Relaxed structures: Fr2Na3Br5

In Fr2Na3Br5, a fraction x of the Br atoms was replaced by Cl. Every composition used one cell of 10 atoms with 5 of these sites, and the atoms and the lattice relaxed.

Fr2Na3Br4Cl (C2/m), relaxed in PBEsol (our DFT code):
{"group": "C2/m", "cell": {"a": 15.73, "b": 4.67, "c": 11.248, "beta": 124.53}, "sites": [["Br", "4i", 0.0773, 0.5, 0.9111], ["Br", "4i", 0.1864, 0, 0.3193], ["Cl", "2d", 0, 0.5, 0.5], ["Fr", "4i", 0.1698, 0, 0.7588], ["Na", "2a", 0, 0, 0], ["Na", "4i", 0.1122, 0.5, 0.3816]]}

Fr2Na3Br2Cl3 (Cm), relaxed in PBEsol (our DFT code):
{"group": "Cm", "cell": {"a": 15.533, "b": 4.553, "c": 11.055, "beta": 124.66}, "sites": [["Br", "2a", 0.0751, 0.5, 0.9111], ["Br", "2a", 0.1868, 0, 0.3168], ["Cl", "2a", 0.0013, 0.5, 0.5031], ["Cl", "2a", 0.3122, 0.5, 0.6789], ["Cl", "2a", 0.4262, 0, 0.0919], ["Fr", "2a", 0.1783, 0, 0.7648], ["Fr", "2a", 0.3336, 0.5, 0.2361], ["Na", "2a", 0.1112, 0.5, 0.3802], ["Na", "2a", 0.3828, 0, 0.6204], ["Na", "2a", 0.4926, 0.5, 0.9967]]}

Fr2Na3Br2Cl3 (Cm), relaxed in OFR2 (VASP):
{"group": "Cm", "cell": {"a": 15.45, "b": 4.528, "c": 10.92, "beta": 124.63}, "sites": [["Br", "2a", 0.3142, 0.5, 0.6825], ["Br", "2a", 0.4263, 0, 0.0892], ["Cl", "2a", 0.0719, 0.5, 0.9082], ["Cl", "2a", 0.1875, 0, 0.3219], ["Cl", "2a", 0.4996, 0, 0.497], ["Fr", "2a", 0.167, 0, 0.7658], ["Fr", "2a", 0.3213, 0.5, 0.2346], ["Na", "2a", 0.0047, 0, 0.0013], ["Na", "2a", 0.1184, 0.5, 0.3797], ["Na", "2a", 0.389, 0, 0.6199]]}

Fr2Na3BrCl4 (Cm), relaxed in PBEsol (our DFT code):
{"group": "Cm", "cell": {"a": 15.425, "b": 4.51, "c": 10.937, "beta": 124.86}, "sites": [["Br", "2a", 0.1882, 0, 0.3171], ["Cl", "2a", 0.073, 0.5, 0.908], ["Cl", "2a", 0.3129, 0.5, 0.684], ["Cl", "2a", 0.4278, 0, 0.0892], ["Cl", "2a", 0.4993, 0, 0.5019], ["Fr", "2a", 0.1748, 0, 0.7696], ["Fr", "2a", 0.3291, 0.5, 0.2272], ["Na", "2a", 0.1113, 0.5, 0.3811], ["Na", "2a", 0.387, 0, 0.6293], ["Na", "2a", 0.4964, 0.5, 0.9924]]}

Fr2Na3Cl5 (C2/m), relaxed in r2SCAN (our DFT code):
{"group": "C2/m", "cell": {"a": 15.445, "b": 4.49, "c": 10.925, "beta": 124.66}, "sites": [["Cl", "2d", 0, 0.5, 0.5], ["Cl", "4i", 0.0685, 0.5, 0.9061], ["Cl", "4i", 0.1865, 0, 0.3216], ["Fr", "4i", 0.1766, 0, 0.7715], ["Na", "2a", 0, 0, 0], ["Na", "4i", 0.1165, 0.5, 0.3797]]}

Fr2Na3Cl5 (C2/m), relaxed in OFR2 (VASP):
{"group": "C2/m", "cell": {"a": 15.187, "b": 4.415, "c": 10.737, "beta": 124.76}, "sites": [["Cl", "2d", 0, 0.5, 0.5], ["Cl", "4i", 0.0689, 0.5, 0.9065], ["Cl", "4i", 0.1875, 0, 0.3198], ["Fr", "4i", 0.176, 0, 0.7721], ["Na", "2a", 0, 0, 0], ["Na", "4i", 0.1178, 0.5, 0.3807]]}
